Relaxed structures: amorphous Hf72Sr13Ti8Al7 oxide

A learned potential made each cell by melting and quenching, and DFT then relaxed it at 0 K.

A cell of the glass, with its volume free (Al2Hf25O64Sr5Ti3), relaxed in r2SCAN+rVV10:
99
Lattice="10.8163 0 0 0 10.8163 0 0 0 10.8163" pbc="T T T"
Hf 8.773 0.503 0.082
O 4.003 4.527 0.122
O 6.415 7.158 0.148
O 4.381 1.503 0.687
O 3.271 9.464 0.672
Hf 10.773 2.767 0.796
Hf 2.513 7.408 0.936
Hf 5.381 8.895 0.861
O 6.881 0.866 1.044
O 9.369 6.797 1.077
O 9.42 9.617 1.096
O 1.508 0.314 1.245
Hf 3.098 3.051 1.26
O 0.759 8.304 1.546
O 4.407 7.309 1.805
O 9.792 1.171 1.911
Hf 7.587 6.972 1.89
O 1.344 3.327 2.132
O 9.616 3.849 2.084
O 6.86 8.768 2.192
O 2.42 5.929 2.271
Al 2.986 10.591 2.277
Hf 0.094 10.131 2.356
O 4.771 10.224 2.43
Hf 5.341 1.464 2.601
O 4.356 3.672 2.712
O 6.441 5.552 2.755
O 3.222 1.457 2.871
Sr 0.043 5.787 2.874
Hf 4.33 5.652 3.118
Hf 8.772 2.495 3.239
O 6.807 2.655 3.218
O 1.896 9.754 3.457
O 8.355 7.042 3.831
O 9.938 10.093 4.137
O 5.474 0.92 4.501
O 5.178 6.917 4.546
Sr 5.831 9.341 4.455
O 10.371 2.271 4.649
O 8.333 3.977 4.622
Sr 2.113 2.73 4.729
Hf 7.204 5.665 4.772
O 0.913 7.345 4.901
O 8.11 1.273 5.015
O 3.061 5.216 5.022
O 5.56 4.346 5.222
O 0.377 4.7 5.238
Hf 1.82 9.199 5.435
Ti 9.79 0.613 5.472
Hf 6.355 2.457 5.456
O 3.609 9.918 5.604
Sr 9.482 8.134 5.71
Ti 1.521 5.93 5.921
O 0.787 0.043 5.969
Hf 9.617 3.706 6.183
O 8.949 5.752 6.213
Hf 4.568 5.978 6.28
O 6.529 6.321 6.617
O 3.005 7.357 6.622
O 4.77 1.979 6.729
O 6.069 10.147 6.936
O 9.086 10.324 6.913
O 7.637 3.14 7.018
Hf 4.29 0.05 7.21
O 10.129 1.859 7.268
O 1.766 3.441 7.281
O 0.724 8.74 7.261
O 7.902 8.062 7.728
O 1.111 6.064 7.762
Hf 8.122 6.142 7.992
Hf 0.008 10.467 8.115
O 4.49 5.426 8.196
O 1.699 0.813 8.28
O 9.677 4.309 8.255
Hf 7.483 9.852 8.302
O 3.254 9.518 8.417
Hf 2.2 7.834 8.526
Hf 0.66 2.633 8.616
Sr 3.812 3.166 8.591
Hf 7.817 3.126 9.054
O 4.263 0.777 9.189
O 7.602 0.99 9.166
Al 0.115 5.576 9.182
O 9.641 6.8 9.211
O 7.052 5.062 9.311
O 9.249 9.705 9.47
O 5.962 2.801 9.731
O 1.027 9.373 9.707
O 10.591 1.078 9.985
Hf 5.152 5.816 10.039
O 3.703 7.285 9.996
O 6.201 9.839 9.998
Hf 2.433 0.127 10.105
O 0.441 4.133 10.152
O 1.142 6.82 10.218
Ti 5.785 1.079 10.274
O 2.093 2.27 10.341
O 8.832 2.659 10.707
Hf 10.244 8.155 10.672

A cell of the glass, with its volume free (Al2Hf25O63Sr4Ti3), relaxed in r2SCAN+rVV10:
97
Lattice="10.6566 0 0 0 10.6566 0 0 0 10.6566" pbc="T T T"
O 10.568 1.291 0.41
O 1.521 3.59 0.541
Hf 5.183 0.524 0.557
Hf 1.915 0.921 0.58
Al 6.797 8.603 0.639
O 7.406 10.295 0.618
O 1.189 9.649 0.859
O 5.203 9.023 1.288
Sr 5.669 4.089 1.428
O 9.726 4.598 1.54
O 2.578 5.688 1.476
O 0.675 7.275 1.532
Hf 3.617 7.682 1.576
O 3.478 0.238 1.746
Hf 9.425 6.79 1.88
O 7.506 7.553 1.866
O 5.069 6.416 2.009
O 5.514 1.747 2.147
O 1.852 2.061 2.422
Ti 1.98 4.095 2.434
Ti 0.816 9.039 2.55
O 9.681 8.744 2.683
O 2.477 8.266 3.039
O 3.601 3.789 3.141
O 7.404 4.899 3.069
Hf 3.825 1.679 3.25
O 9.439 2.121 3.434
Hf 9.244 4.113 3.497
Hf 6.404 6.646 3.523
O 1.027 10.476 3.703
O 0.744 3.921 3.786
O 9.865 6.131 3.757
Sr 7.947 10.044 3.782
Hf 0.607 1.722 4.18
O 4.618 0.285 4.428
O 4.904 7.734 4.557
O 7.76 7.661 4.638
O 2.468 2.058 4.979
Sr 2.945 9.3 5.078
O 4.951 2.937 5.244
O 5.874 5.466 5.187
O 7.263 1.948 5.376
O 8.814 4.576 5.531
O 2.954 5.893 5.51
Hf 9.241 6.752 5.593
O 9.524 10.187 5.744
Hf 3.186 3.865 5.858
O 0.396 7.687 5.913
Ti 4.673 6.708 5.991
Hf 5.353 1.069 6.062
O 10.597 2.119 6.147
Hf 6.772 3.856 6.093
O 6.858 10.324 6.225
Hf 8.492 0.926 6.729
O 1.372 4.407 6.76
O 1.617 10.186 6.858
Hf 1.585 6.452 7.149
O 4.466 10.174 7.113
O 5.817 7.526 7.224
O 3.317 7.62 7.271
O 3.165 2.206 7.425
Hf 10.123 3.946 7.366
O 4.273 4.645 7.424
O 8.608 8.01 7.418
Hf 10.343 9.225 7.389
O 8.43 2.82 7.493
O 10.029 5.979 7.452
Hf 1.298 1.361 7.605
O 7.239 5.115 7.647
O 5.949 2.605 7.652
Hf 6.358 9.298 7.962
O 10.062 0.521 8.144
O 1.207 8.213 8.317
O 7.656 0.172 8.533
Hf 3.104 9.374 8.492
O 0.518 2.865 8.808
Hf 4.308 2.949 8.905
Hf 8.314 6.421 8.893
Hf 7.347 3.43 9.159
Sr 4.956 6.408 9.184
O 1.954 0.198 9.26
O 9.264 4.477 9.257
O 1.507 5.959 9.315
O 4.962 9.854 9.452
O 6.973 7.951 9.638
O 9.932 9.194 9.614
Hf 9 0.261 10.091
O 3.917 4.481 10.112
O 6.904 5.149 10.13
O 5.894 2.364 10.151
Hf 0.708 7.877 10.262
O 3.006 8.032 10.281
O 3.591 1.681 10.356
O 8.467 2.273 10.365
Al 2.32 5.017 10.518
O 9.548 6.824 10.451
Hf 10.198 3.307 10.643

A cell of the glass, with its volume free (Al4Hf25O64Sr4Ti2), relaxed in r2SCAN+rVV10:
99
Lattice="10.698 0 0 0 10.698 0 0 0 10.698" pbc="T T T"
O 2.987 7.851 0.21
O 7.443 3.76 0.532
O 0.682 9.302 0.524
O 2.358 3.874 0.686
O 3.668 10.262 0.728
Hf 0.678 2.827 0.783
O 6.602 10.333 0.773
Hf 6.718 5.673 0.879
O 0.046 6.385 0.905
O 5.419 1.789 1.039
Hf 9.458 10.665 0.96
O 5.852 7.527 1.056
O 8.766 8.669 1.475
O 2.031 1.538 1.707
O 5.033 4.787 1.671
Hf 4.122 8.583 1.695
O 8.351 1.358 1.85
Hf 3.737 2.744 1.784
Hf 10.609 8.088 1.855
Hf 8.283 3.344 2.373
O 10.312 3.328 2.375
O 8.008 5.538 2.438
Hf 6.304 0.626 2.553
O 10.636 10.33 2.66
Al 1.597 0.248 2.82
O 3.388 7.057 2.953
O 5.384 9.51 3.076
O 4.231 1.268 3.189
O 2.716 9.575 3.206
O 6.655 2.52 3.275
O 3.154 3.968 3.28
Sr 0.961 5.083 3.286
Hf 4.468 5.405 3.549
O 0.621 7.597 3.76
O 7.612 10.372 3.894
O 6.155 6.739 4.044
Ti 7.858 5.96 4.325
O 1.573 1.141 4.364
O 8.252 4.065 4.357
O 8.48 7.755 4.545
Hf 6.586 8.816 4.559
Hf 2.707 7.991 4.71
Hf 3.708 0.308 4.859
Sr 9.699 0.279 4.892
O 5.385 4.176 4.928
Al 6.32 2.69 4.972
O 9.799 5.745 5.206
Al 10.213 7.474 5.213
O 5.644 1.057 5.328
O 3.611 6.126 5.389
O 4.461 8.933 5.427
O 1.541 4.182 5.461
O 2.113 9.704 5.723
Ti 1.401 2.435 5.795
O 10.225 2.449 5.93
O 3.298 1.871 6.041
O 7.608 2.454 6.189
O 1.347 7.22 6.226
O 10.263 8.916 6.234
Hf 8.957 4.099 6.331
O 7.314 5.575 6.298
O 6.653 9.498 6.458
Hf 4.888 5.058 6.678
Hf 6.801 0.808 7.094
Hf 1.498 5.38 7.137
Al 1.389 8.876 7.088
O 8.732 0.186 7.293
O 5.449 3.243 7.492
O 5.377 6.829 7.543
O 10.462 4.588 7.638
O 1.516 2.395 7.693
Hf 5.025 8.85 7.665
O 3.247 4.557 7.776
O 4.902 0.365 7.855
Hf 3.498 2.156 8.044
O 9.347 6.953 8.112
O 2.987 8.689 8.067
Hf 9.246 9.087 8.055
Hf 7.348 6.279 8.28
O 8.032 4.213 8.353
Sr 9.937 2.04 8.519
O 7.272 8.318 8.519
O 0.556 9.42 8.549
O 1.321 6.196 8.996
O 6.928 1.379 9.113
O 2.949 0.631 9.334
Hf 6.456 3.302 9.424
O 5.93 5.343 9.611
O 5.304 9.204 9.634
Hf 10.211 5.778 9.684
O 4.486 2.706 9.761
Hf 2.247 9.474 9.923
O 8.828 9.813 9.902
Sr 3.416 5.624 10.136
Hf 5.014 0.515 10.163
O 10.31 3.89 10.187
O 8.111 6.586 10.327
O 10.603 1.197 10.634
Hf 7.208 8.659 10.575

A cell of the glass, with its volume free (Al2Hf25O64Sr5Ti3), relaxed in r2SCAN+rVV10:
99
Lattice="10.8501 0 0 0 10.8501 0 0 0 10.8501" pbc="T T T"
O 0.474 2.42 0.021
O 6.833 3.072 0.145
O 6.764 0.063 0.151
O 5.191 8.04 0.206
O 9.49 4.917 0.347
O 0.134 7.887 0.294
O 7.255 5.997 0.468
O 5.05 4.872 0.613
Hf 2.895 5.166 0.64
Hf 8.956 7.225 0.792
Hf 1.177 9.466 0.872
O 1.96 0.628 1.223
O 8.846 1.497 1.17
Sr 4.639 10.207 1.214
Hf 8.445 3.486 1.325
O 1.071 5.146 1.261
Hf 8.206 10.298 1.357
O 3.119 3.252 1.488
Hf 5.735 6.791 1.606
Hf 0.032 1.43 1.732
Hf 5.121 2.958 1.67
O 10.33 10.313 1.792
O 3.738 6.404 1.977
O 7.559 8.158 2.004
O 2.359 9.034 2.399
O 10.012 6.921 2.582
O 9.98 3.27 2.708
O 7.005 3.692 2.725
O 5.216 1.361 2.855
Hf 0.155 5.106 2.98
O 4.978 8.379 2.999
O 7.001 10.284 3.086
Hf 3.14 7.587 3.505
O 0.681 1.288 3.6
O 4.606 4.09 3.641
O 6.525 6.288 3.587
O 1.777 6.035 3.738
Sr 2.861 0.471 3.993
Hf 6.67 8.473 4.102
Ti 6.2 4.571 4.264
Al 9.906 7.424 4.289
Hf 6.503 0.932 4.452
O 8.686 0.939 4.539
O 9.847 5.736 4.695
O 0.684 3.883 4.75
Hf 10.289 2.078 4.903
O 8.504 8.241 4.861
Hf 2.733 4.476 4.992
O 4.019 6.209 4.956
O 2.853 8.848 5.103
O 2.896 2.57 5.203
O 0.042 8.551 5.255
O 4.835 0.356 5.408
O 6.631 2.778 5.373
O 7.124 10.138 5.745
O 5.671 7.933 5.926
Hf 9.281 10.01 5.854
O 6.375 5.155 6.177
O 10.614 0.68 6.283
O 9.353 3.37 6.304
Ti 10.545 4.94 6.25
O 1.383 5.931 6.334
Hf 1.722 8.049 6.449
Ti 4.811 6.228 6.583
O 3.56 4.626 6.92
Hf 5.281 9.874 6.939
Hf 7.459 3.365 7.186
O 9.542 6.01 7.207
Sr 3.875 2.2 7.293
O 3.303 7.121 7.521
Sr 7.59 7.364 7.532
O 9.145 9.334 7.679
O 0.989 9.218 7.84
O 3.466 9.623 7.813
O 5.523 0.634 8.099
O 0.432 4.171 8.104
Hf 2.195 5.431 8.349
O 8.039 1.856 8.403
O 5.811 3.31 8.522
O 5.904 8.815 8.505
Sr 10.51 1.58 8.626
O 5.473 6.227 8.564
O 8.024 4.665 8.725
O 0.612 6.725 8.829
O 2.263 1.127 8.872
Al 2.1 10.21 8.877
Hf 9.946 5.332 9.198
Hf 10.359 8.589 9.214
Hf 4.23 8.053 9.296
O 8.983 7.053 9.541
Hf 6.415 1.456 9.623
O 2.709 3.925 9.704
Hf 6.266 4.868 9.795
O 3.036 6.451 9.947
O 0.44 10.315 9.92
O 2.846 9.362 10.306
Hf 2.48 2.095 10.657
O 4.586 1.719 10.841
O 8.824 9.109 10.763

A cell of the glass, with its volume free (Al2Hf26O66Sr5Ti3), relaxed in r2SCAN+rVV10:
102
Lattice="10.8875 0 0 0 10.8875 0 0 0 10.8875" pbc="T T T"
O 1.136 5.585 0.003
O 6.209 2.71 0.133
O 0.514 9.104 0.318
O 5.287 0.209 0.61
O 10.191 4.04 0.644
O 3.818 5.636 0.736
O 10.14 7.013 0.749
Al 1.277 10.763 0.662
O 10.406 0.712 0.841
O 2.882 9.808 0.824
O 4.821 8.149 0.943
O 8.604 9.5 0.864
Hf 2.976 7.62 1.08
Ti 8.602 0.576 1.36
Sr 7.117 7.464 1.373
O 8.541 2.422 1.813
O 6.14 4.988 1.825
Ti 4.433 10.079 1.803
O 1.665 1.236 1.858
Hf 5.678 1.853 1.944
Hf 10.781 2.474 1.876
Hf 0.121 5.445 1.929
O 4.072 3.101 1.994
Hf 10.107 8.649 1.975
O 1.434 3.758 2.373
O 8.749 5.9 2.44
O 7.133 0.506 2.606
O 2.239 6.363 2.565
Hf 4.11 5.05 2.738
O 0.884 9.41 2.848
O 4.231 0.711 2.899
O 5.968 9.273 2.883
Hf 7.859 4.204 2.959
O 9.463 10.516 2.995
O 3.41 8.646 3.111
Hf 2.64 2.238 3.347
O 9.977 4.027 3.272
O 10.859 7.011 3.414
O 8.569 8.253 3.455
O 6.296 2.912 3.663
O 10.738 1.719 3.778
O 4.881 6.559 3.981
Hf 7.697 10.068 4.019
Hf 1.782 7.837 4.077
Ti 5.03 8.361 4.165
O 3.627 3.972 4.333
Hf 0.242 10.692 4.282
Hf 9.12 6.579 4.546
O 2.115 0.557 4.609
O 7.704 5.202 4.721
O 6.677 8.639 5.145
O 1.552 3.111 5.207
Hf 10.396 3.173 5.168
O 0.896 9.08 5.407
O 8.391 2.533 5.45
O 6.886 0.4 5.577
O 2.137 6.629 5.567
O 4.144 9.307 5.567
O 9.469 10.368 5.626
O 4.347 1.646 5.721
Hf 6.258 2.536 5.658
O 10.378 5.135 5.674
Hf 3.196 3.357 6.338
O 9.748 7.488 6.32
Hf 3.028 0.099 6.389
O 5.183 3.962 6.553
Sr 4.485 6.258 6.601
O 10.493 1.918 6.751
Hf 5.957 9.68 6.783
Hf 8.646 0.948 6.882
Hf 0.719 6.124 6.92
Hf 10.658 9.257 7.206
O 1.286 10.64 7.35
O 5.948 7.868 7.484
O 2.572 1.86 7.566
O 2.431 4.986 7.558
O 7.192 2.163 7.816
O 1.062 7.833 7.926
O 7.505 10.274 7.913
O 4.422 10.469 7.887
Sr 7.982 6.619 8.283
O 9.867 0.054 8.392
Hf 0.672 1.542 8.528
O 10.574 5.673 8.764
O 9.726 8.407 8.958
O 9.755 2.819 9.234
O 4.684 5.892 9.199
O 1.347 3.404 9.396
Sr 4.732 8.428 9.45
Hf 7.799 2.687 9.636
Sr 3.916 1.236 9.713
O 7.332 4.67 9.712
Hf 2.767 5.045 9.668
Hf 8.387 9.746 9.685
O 4.001 3.553 9.942
Al 10.756 4.23 9.862
O 7.146 8.245 9.925
O 1.592 0.606 9.986
Hf 0.427 7.441 9.95
O 2.507 7.429 10.022
O 7.962 0.772 10.472
Hf 5.51 4.657 10.66

A cell of the glass, with its volume free (Al2Hf26O66Sr5Ti3), relaxed in r2SCAN+rVV10:
102
Lattice="11.1847 0 0 0 11.1847 0 0 0 11.1847" pbc="T T T"
O 4.197 10.503 0.324
O 7.326 10.902 0.345
O 5.628 1.856 0.362
Ti 5.016 5.851 0.43
Hf 0.661 9.947 0.364
O 3.923 7.426 0.613
O 9.846 10.301 0.557
O 3.452 4.924 0.832
O 6.208 4.297 0.859
Hf 8.113 9.105 1.096
Hf 5.628 0.082 1.35
Hf 2.046 6.57 1.392
O 8.888 1.491 1.535
O 9.245 4.117 1.477
O 1.296 8.429 1.515
Hf 7.874 5.567 1.566
O 6.063 6.624 1.733
Sr 3.702 2.756 1.769
O 8.607 7.381 2.039
O 6.274 9.37 2.094
O 0.59 11.119 2.168
Ti 9.827 0.178 2.345
O 0.664 5.552 2.312
Hf 4.719 8.084 2.492
O 4.663 0.85 2.95
O 8.826 10.054 2.974
Hf 8.904 2.964 3.078
O 3.235 6.655 3.117
O 1.84 2.696 3.305
O 3.542 9.448 3.287
Al 0.951 1.213 3.377
O 7.757 4.671 3.595
O 10.398 1.418 3.664
O 7.561 1.677 3.825
O 4.339 3.864 3.936
Sr 1.243 9.009 4.06
Hf 0.419 5.29 4.219
O 5.502 7.398 4.241
O 10.252 3.836 4.356
Sr 7.835 8.22 4.35
O 1.977 0.322 4.461
Hf 4.072 10.902 4.52
Hf 4.389 5.765 4.665
O 11.17 7.072 4.887
Hf 2.966 2.909 5.001
O 2.247 4.924 5.072
O 5.875 10.34 5.145
Hf 7.434 0.466 5.346
Al 7.707 4.939 5.38
O 8.622 6.395 5.771
O 3.96 1.381 5.868
O 6.025 5.127 5.888
O 8.416 9.989 5.891
O 0.152 10.09 6.019
O 1.166 2.229 6.081
O 3.104 9.982 6.182
O 9.208 1.223 6.349
Hf 10.446 2.948 6.298
O 8.426 3.678 6.393
O 0.07 4.886 6.448
O 3.863 6.43 6.488
Hf 1.658 0.17 6.565
O 6.544 1.443 6.83
Hf 10.277 6.808 6.843
O 3.709 3.758 6.931
Hf 2.041 5.139 7.148
Sr 5.038 8.81 7.073
Hf 9.776 10.411 7.295
O 1.119 6.978 7.585
Hf 4.685 1.917 7.752
Hf 5.198 5.317 7.783
O 9.461 8.422 7.85
Hf 8.051 2.337 7.926
O 0.229 0.31 8.094
O 6.424 6.884 8.147
O 2.706 1.034 8.273
O 10.122 2.842 8.278
O 6.219 3.457 8.295
O 9.655 5.892 8.511
O 1.468 3.782 8.607
O 5.113 0.173 8.666
O 8.609 0.361 8.721
O 3.228 5.809 8.733
O 3.373 8.907 8.996
Hf 8.168 7.084 9.16
Hf 1.949 7.52 9.283
Hf 0.887 1.785 9.382
O 4.236 2.872 9.665
Hf 3.53 10.754 9.671
O 5.277 5.185 9.942
O 7.829 2.603 10.046
O 0.602 8.727 9.995
Hf 2.779 4.256 10.126
Sr 10.213 4.38 10.399
O 7.986 8.542 10.428
O 1.718 0.106 10.516
Ti 6.046 3.267 10.456
O 10.567 1.603 10.624
Hf 8.746 0.867 10.664
O 8.139 5.831 10.746
O 1.491 6.028 10.653
O 1.749 2.857 10.995
